Relaxed point defects in Ag2CdSnSe3S (Cm)

Each is one defect in a periodic cell, named by the atoms that it adds and removes. Nearby atoms may have rearranged, and its site needn't be the most stable one. Unless it was free, the lattice is the bulk crystal's, which may come from another functional.

One interstitial F atom (Ag32Cd16FS16Se48Sn16, charge -1), relaxed in r2SCAN+rVV10:
129
Lattice="-16.5795 0 0.0009 0 -16.7993 0 -8.2189 -8.3996 12.2317" pbc="T T T"
Ag -8.31 -14.87 0.007
Ag -4.238 -14.558 0.03
Ag -12.474 -10.662 0.002
Ag -4.199 -10.634 0.01
Ag -8.326 -10.361 0.019
Ag -0.039 -10.396 0.014
Ag -8.319 -6.443 0.025
Ag -4.194 -6.14 0.021
Ag -4.174 -2.247 0.001
Ag -0.092 -1.96 0.047
Ag -8.365 -1.938 0.004
Ag -12.39 -2.253 0.074
Se -16.421 -12.655 1.35
Se -12.269 -16.753 1.366
Se -3.993 -16.795 1.396
Se -8.131 -12.606 1.381
Se -12.293 -8.388 1.358
Se -4.003 -8.379 1.392
Se -16.431 -4.222 1.383
Se -8.143 -4.176 1.384
S -16.608 -16.769 1.542
S -12.47 -12.642 1.508
S -4.183 -12.585 1.548
S -16.589 -8.385 1.503
S -12.462 -4.245 1.546
S -8.311 -16.797 1.568
S -8.307 -8.394 1.555
S -4.168 -4.18 1.558
Cd -14.436 -16.802 2.905
Cd -10.316 -12.607 2.903
Cd -2.001 -12.608 2.899
Sn -18.551 -8.388 2.946
Cd -14.448 -8.395 2.92
Cd -10.307 -4.205 2.932
Cd -2 -4.194 2.937
Sn -18.563 -16.776 2.98
Sn -10.295 -16.78 2.98
Cd -6.149 -16.774 2.954
Sn -14.429 -12.603 2.951
Sn -6.144 -12.557 2.996
Sn -10.295 -8.4 2.96
Cd -6.156 -8.445 2.97
Sn -14.431 -4.209 2.972
Sn -6.143 -4.188 2.977
Se -18.582 -10.443 4.445
Se -14.481 -18.951 4.478
Se -6.195 -18.943 4.501
Se -18.614 -18.829 4.489
Se -10.38 -18.838 4.483
Se -18.634 -14.738 4.502
Se -10.343 -14.741 4.503
Se -14.486 -14.645 4.477
Se -6.201 -14.619 4.503
Se -14.459 -10.557 4.476
Se -6.172 -10.559 4.547
Se -10.318 -10.452 4.463
Se -18.602 -6.352 4.483
Se -10.357 -6.356 4.486
Se -14.49 -6.246 4.502
Se -6.216 -6.234 4.484
Ag -16.568 -19.037 6.11
Ag -8.325 -19.046 6.068
Ag -12.459 -18.758 6.135
Ag -4.132 -18.744 6.095
Ag -4.158 -14.871 6.122
Ag -12.45 -14.838 6.112
Ag -16.571 -14.554 6.108
Ag -8.298 -14.578 6.133
Ag -16.559 -10.657 6.1
Ag -12.394 -10.355 6.1
Ag -12.442 -6.466 6.123
Ag -4.152 -6.35 6.063
Ag -16.575 -6.171 6.142
Ag -8.305 -6.008 6.091
Ag -8.347 -10.554 6.197
Ag -20.578 -10.323 6.151
Se -20.537 -20.951 7.519
Se -12.25 -21 7.502
Se -16.398 -16.787 7.506
Se -8.113 -16.816 7.501
Se -20.454 -12.629 7.486
Se -12.285 -12.589 7.511
Se -16.413 -8.41 7.514
Se -8.251 -8.239 7.491
S -8.344 -12.611 7.648
S -20.629 -8.276 7.623
S -16.565 -20.985 7.656
S -8.282 -20.918 7.7
S -20.708 -16.81 7.672
S -12.425 -16.785 7.662
S -16.521 -12.596 7.662
F -6.136 -10.445 7.705
S -12.432 -8.407 7.673
Sn -6.118 -8.69 8.881
Cd -14.411 -20.985 9.047
Cd -6.115 -12.402 9.003
Cd -22.695 -21.072 9.104
Sn -18.531 -20.981 9.097
Sn -10.257 -20.974 9.111
Sn -22.687 -16.803 9.093
Cd -18.556 -16.772 9.073
Sn -14.393 -16.788 9.093
Cd -10.264 -16.775 9.064
Sn -18.5 -12.611 9.082
Cd -14.405 -12.58 9.092
Sn -10.27 -12.601 9.087
Sn -14.405 -8.403 9.086
Cd -18.572 -8.348 9.089
Cd -10.301 -8.34 9.121
Se -22.745 -23.315 10.447
Se -22.747 -14.685 10.5
Se -14.46 -23.148 10.594
Se -22.743 -18.85 10.613
Se -18.584 -18.936 10.619
Se -10.323 -18.925 10.627
Se -14.457 -18.831 10.612
Se -14.451 -14.753 10.626
Se -18.578 -14.627 10.642
Se -10.323 -14.628 10.633
Se -18.595 -10.551 10.591
Se -10.313 -10.551 10.611
Se -14.458 -10.419 10.642
Se -18.59 -22.992 10.655
Se -10.332 -22.979 10.678
Se -22.723 -10.415 10.788
Ag -8.147 -23.304 12.118
Ag -20.83 -22.957 12.125
Ag -8.196 -14.854 12.162
Ag -20.763 -14.57 12.172

One interstitial O atom (Ag12Cd6OS6Se18Sn6, charge -2), loosely relaxed in r2SCAN+rVV10:
49
Lattice="4.1094 8.3996 -6.1159 4.1803 8.3996 6.1154 8.2898 -8.3996 -0.0004" pbc="T T T"
S 12.323 0.075 -4.626
S 8.206 4.13 -4.598
Sn 10.386 -0.01 -3.155
Sn 6.228 4.233 -3.175
Cd 6.192 8.391 -3.239
Cd 10.308 4.28 -3.135
Cd 2.118 4.109 -3.036
Se 2.011 1.802 -1.831
Se 10.396 10.614 -1.845
Se 10.344 2.064 -1.658
Se 6.216 6.264 -1.689
Se 6.199 -2.113 -1.641
Se 10.561 -2.028 -1.589
Se 14.505 6.226 -1.624
Se 10.166 6.441 -1.58
Se 6.133 10.545 -1.633
Se 6.249 2.251 -1.548
Ag 8.366 -1.994 -0.176
Ag 3.956 2.22 -0.207
Ag 12.332 6.174 -0.155
Ag 8.355 10.46 -0.226
Ag 8.405 -6.37 -0.07
Ag 8.337 1.78 0.02
Ag 12.376 2.47 0.008
Ag 12.277 10.56 -0.038
Ag 4.194 -2.25 0.087
Ag 8.235 14.829 0.089
Ag 4.254 6.221 0.215
Ag 8.193 6.422 0.204
Se 4.26 0.057 1.342
Se 8.597 4.062 1.338
Se 8.325 -4.158 1.396
Se 12.331 0.234 1.379
Se 12.535 8.368 1.396
Se 8.379 12.569 1.398
S 3.963 4.067 1.48
O 6.25 6.344 1.5
S 8.366 8.643 1.492
S 8.235 -0.141 1.557
S 12.49 4.368 1.6
Sn 6.247 7.993 2.647
Cd 6.263 4.522 2.754
Sn 10.363 -4.219 2.942
Sn 6.241 0.044 2.949
Cd 10.332 0.078 3.031
Sn 10.491 4.205 2.978
Cd 10.376 8.512 2.977
Se 10.383 2.232 4.601
Se 6.254 6.387 4.706

One interstitial O atom (Ag12Cd6OS6Se18Sn6), loosely relaxed in r2SCAN+rVV10:
49
Lattice="4.1094 8.3996 -6.1159 4.1803 8.3996 6.1154 8.2898 -8.3996 -0.0004" pbc="T T T"
S 4.443 8.292 -4.891
S 8.197 4.19 -4.557
O 11.761 -0.712 -3.717
Cd 6.429 8.446 -3.332
Cd 10.303 4.187 -3.112
Sn 6.209 4.26 -3.146
Sn 10.052 -0.108 -2.875
Se 6.22 -2.11 -1.673
Se 6.194 6.343 -1.681
Se 6.203 10.532 -1.68
Se 2.01 2.025 -1.643
Se 10.388 2.028 -1.558
Se 6.175 2.209 -1.628
Se 14.529 6.244 -1.575
Se 10.364 6.368 -1.591
Se 10.31 10.461 -1.617
Se 10.153 -2.168 -1.403
Ag 8.522 14.766 -0.338
Ag 4.053 2.326 -0.054
Ag 4.118 6.179 -0.078
Ag 8.206 -6.408 0.031
Ag 8.241 1.962 -0.028
Ag 12.491 2.223 0.025
Ag 12.431 6.195 0.025
Ag 8.225 6.471 -0.033
Ag 8.209 10.531 0.007
Ag 12.378 10.682 -0.042
Ag 4.24 -2.257 0.071
Ag 8.065 -1.949 0.192
Se 4.481 0.059 1.291
Se 8.447 4.22 1.321
Se 4.264 8.375 1.39
S 8.214 8.484 1.436
Se 12.489 8.45 1.401
Se 8.383 12.733 1.391
Se 8.348 -4.22 1.46
S 4.065 4.243 1.518
S 12.408 4.206 1.52
S 8.323 0.067 1.587
Cd 6.259 4.121 2.827
Sn 10.426 4.229 2.941
Sn 6.297 8.398 2.929
Cd 10.283 8.461 2.907
Sn 6.356 0.008 3.001
Cd 10.455 0.01 2.998
Sn 2.111 4.221 2.983
Cd 14.536 4.242 2.962
Se 6.522 6.295 4.335
Se 10.373 2.207 4.497

One interstitial O atom (Ag12Cd6OS6Se18Sn6, charge +2), loosely relaxed in r2SCAN+rVV10:
49
Lattice="4.1094 8.3996 -6.1159 4.1803 8.3996 6.1154 8.2898 -8.3996 -0.0004" pbc="T T T"
S 4.507 8.33 -4.894
S 8.174 4.213 -4.589
O 11.835 -0.564 -3.689
Cd 6.511 8.39 -3.269
Sn 6.2 4.245 -3.155
Cd 10.269 4.204 -3.119
Sn 10.05 -0.053 -2.889
Se 6.22 -2.119 -1.668
Se 6.193 6.306 -1.657
Se 6.184 10.514 -1.698
Se 2.053 2.055 -1.648
Se 6.2 2.186 -1.647
Se 14.506 6.205 -1.622
Se 10.368 6.377 -1.593
Se 10.322 10.468 -1.588
Se 10.354 2.066 -1.541
Se 10.202 -2.112 -1.423
Ag 8.413 14.797 -0.253
Ag 8.252 -6.423 -0.02
Ag 4.232 -2.255 0.022
Ag 8.228 1.973 0.024
Ag 12.491 2.221 0.017
Ag 4.101 2.294 -0.047
Ag 12.434 6.147 0.011
Ag 4.13 6.172 -0.032
Ag 8.241 6.454 -0.022
Ag 8.186 10.508 -0.004
Ag 12.393 10.666 0
Ag 8.112 -1.976 0.163
Se 4.494 0.038 1.274
Se 8.313 -4.261 1.417
Se 8.399 4.223 1.36
Se 4.249 8.39 1.371
Se 12.515 8.412 1.357
S 8.222 8.476 1.424
Se 8.35 12.723 1.372
S 4.086 4.218 1.504
S 12.389 4.19 1.521
S 8.324 0.032 1.567
Sn 2.107 4.178 2.934
Cd 6.234 4.159 2.9
Sn 6.294 8.437 2.907
Cd 10.308 8.445 2.887
Sn 6.363 0.025 3.007
Cd 10.45 0.006 2.991
Sn 10.407 4.209 2.951
Cd 14.507 4.277 2.967
Se 6.422 6.365 4.398
Se 10.369 2.186 4.516

One interstitial O atom (Ag12Cd6OS6Se18Sn6, charge -1, atomic moments summing to 0.8 μB), loosely relaxed in r2SCAN+rVV10:
49
Lattice="4.1094 8.3996 -6.1159 4.1803 8.3996 6.1154 8.2898 -8.3996 -0.0004" pbc="T T T"
S 12.336 0.06 -4.63
S 8.214 4.129 -4.619
Cd 6.2 8.406 -3.254
Sn 6.236 4.201 -3.205
Sn 10.431 -0.017 -3.124
Cd 6.247 0.077 -3.12
Cd 10.282 4.235 -3.112
Se 2.026 1.81 -1.811
Se 10.399 10.616 -1.825
Se 6.211 6.25 -1.725
Se 6.208 -2.127 -1.618
Se 10.557 -2.054 -1.56
Se 10.327 2.037 -1.606
Se 6.235 2.235 -1.564
Se 14.491 6.224 -1.612
Se 6.159 10.55 -1.644
Se 10.158 6.416 -1.545
Ag 3.97 2.235 -0.178
Ag 8.354 10.432 -0.205
Ag 8.405 -6.363 -0.058
Ag 8.363 -1.998 -0.134
Ag 12.331 6.169 -0.121
Ag 12.402 2.473 -0.018
Ag 12.307 10.533 -0.036
Ag 8.255 14.833 0.049
Ag 4.164 -2.249 0.063
Ag 8.284 1.784 0.051
Ag 4.275 6.333 0.194
Ag 8.145 6.463 0.177
Se 4.26 0.05 1.337
Se 8.579 4.091 1.328
Se 8.309 -4.17 1.426
Se 12.332 0.251 1.409
S 3.962 4.132 1.448
O 6.248 6.425 1.358
Se 12.583 8.355 1.428
Se 8.379 12.572 1.379
S 8.393 8.611 1.502
S 8.195 -0.141 1.592
S 12.483 4.341 1.607
Cd 6.246 4.52 2.689
Sn 6.258 8.049 2.659
Sn 10.365 -4.205 2.944
Sn 6.203 0.046 2.986
Cd 10.295 0.059 3.046
Sn 10.485 4.206 2.991
Cd 6.308 12.497 3.061
Se 10.395 2.22 4.591
Se 6.253 6.362 4.623

One interstitial O atom (Ag12Cd6OS6Se18Sn6, charge +1, atomic moments summing to 0.8 μB), relaxed in r2SCAN+rVV10:
49
Lattice="4.1094 8.3996 -6.1159 4.1803 8.3996 6.1154 8.2898 -8.3996 -0.0004" pbc="T T T"
S 4.484 8.322 -4.896
S 8.191 4.198 -4.57
O 11.788 -0.626 -3.73
Cd 6.482 8.408 -3.288
Cd 10.285 4.191 -3.109
Sn 6.215 4.251 -3.146
Sn 10.035 -0.075 -2.888
Se 6.216 -2.117 -1.675
Se 6.196 6.319 -1.662
Se 6.196 10.52 -1.691
Se 2.052 2.045 -1.644
Se 6.192 2.195 -1.638
Se 14.509 6.221 -1.603
Se 10.365 6.374 -1.595
Se 10.313 10.469 -1.605
Se 10.38 2.042 -1.546
Se 10.172 -2.138 -1.424
Ag 8.46 14.767 -0.279
Ag 4.113 6.182 -0.065
Ag 8.248 -6.413 -0.016
Ag 8.241 1.963 -0.004
Ag 12.502 2.215 0.028
Ag 4.093 2.315 -0.037
Ag 12.427 6.177 0.021
Ag 8.24 6.458 -0.021
Ag 8.199 10.515 0.005
Ag 12.383 10.684 -0.032
Ag 4.246 -2.257 0.054
Ag 8.085 -1.971 0.174
Se 4.486 0.049 1.282
Se 8.418 4.218 1.348
Se 8.328 -4.255 1.434
Se 4.254 8.378 1.386
Se 12.489 8.438 1.375
S 8.213 8.478 1.431
Se 8.371 12.726 1.392
S 4.077 4.242 1.512
S 12.394 4.198 1.513
S 8.318 0.04 1.574
Cd 6.245 4.156 2.874
Sn 10.418 4.219 2.944
Sn 6.289 8.424 2.916
Cd 10.288 8.453 2.899
Sn 6.356 0.019 3.004
Cd 10.445 0.007 2.992
Sn 2.113 4.195 2.955
Cd 14.512 4.256 2.958
Se 6.469 6.348 4.384
Se 10.372 2.196 4.504
